Relaxed surfaces of V3Cu3Li (Cmmm)

Miller indices refer to the conventional cell with roughly a = 4.3 Å, b = 19.6 Å, c = 4.3 Å. A slab's termination, or an adsorbate's site, needn't be the most stable one. Unless it was free, the lattice is the bulk crystal's, which may come from another functional.

A (010) slab (6 Cu, 2 Li and 6 V atoms), relaxed in RPBE:
14
Lattice="4.305 0 0 0 4.3142 0 0 0 23.2063" pbc="T T F"
Li 0 2.157 7.08
Cu 2.153 0 7.477
Cu 0 0 8.701
Cu 2.153 2.157 8.7
V 2.153 0 10.178
V 0 2.157 10.25
V 0 0 11.603
V 2.153 2.157 11.603
V 2.153 0 13.028
V 0 2.157 12.956
Cu 0 0 14.505
Cu 2.153 2.157 14.506
Cu 2.153 0 15.729
Li 0 2.157 16.126

A (010) slab with O added as an adsorbate (12 Cu, 4 Li, 1 O and 12 V atoms), relaxed in RPBE with the first 16 atoms held:
29
Lattice="4.305 4.3142 0 -4.305 4.3142 0 0 0 23.2063" pbc="T T F"
Li 0 2.157 5.83
Li 0 6.471 5.83
Cu -2.153 4.314 6.227
Cu 2.153 4.314 6.227
Cu 0 0 7.451
Cu -2.153 2.157 7.45
Cu 2.153 2.157 7.45
Cu 0 4.314 7.451
V -2.153 4.314 8.928
V 2.153 4.314 8.928
V 0 2.157 9
V 0 6.471 9
V 0 0 10.353
V -2.153 2.157 10.353
V 2.153 2.157 10.353
V 0 4.314 10.353
V -0.049 2.157 11.695
V 0.049 6.471 11.695
V -2.153 4.269 11.77
V 2.153 4.359 11.77
Cu 2.153 2.157 13.148
Cu 0 0 13.227
Cu 0 4.314 13.227
Cu -2.153 2.157 13.385
Cu 2.153 4.226 14.529
Cu -2.153 4.402 14.529
Li 0.273 2.157 15.053
Li -0.273 6.471 15.053
O 2.153 2.157 15.18

A (010) slab with CO added as an adsorbate (1 C, 12 Cu, 4 Li, 1 O and 12 V atoms), relaxed in RPBE with the first 16 atoms held:
30
Lattice="4.305 4.3142 0 -4.305 4.3142 0 0 0 23.2063" pbc="T T F"
Li 0 2.157 5.83
Li 0 6.471 5.83
Cu -2.153 4.314 6.227
Cu 2.153 4.314 6.227
Cu 0 0 7.451
Cu -2.153 2.157 7.45
Cu 2.153 2.157 7.45
Cu 0 4.314 7.451
V -2.153 4.314 8.928
V 2.153 4.314 8.928
V 0 2.157 9
V 0 6.471 9
V 0 0 10.353
V -2.153 2.157 10.353
V 2.153 2.157 10.353
V 0 4.314 10.353
V 0 2.157 11.72
V 0 6.471 11.72
V -2.153 4.313 11.8
V 2.152 4.314 11.773
Cu -2.152 2.196 13.239
Cu -4.267 4.314 13.238
Cu -0.04 4.314 13.238
Cu -2.152 6.431 13.239
Cu 2.152 4.313 14.415
Cu -2.153 4.314 14.621
Li -0.001 2.156 14.89
Li 0 6.471 14.89
C -2.135 4.335 16.456
O -2.117 4.356 17.622
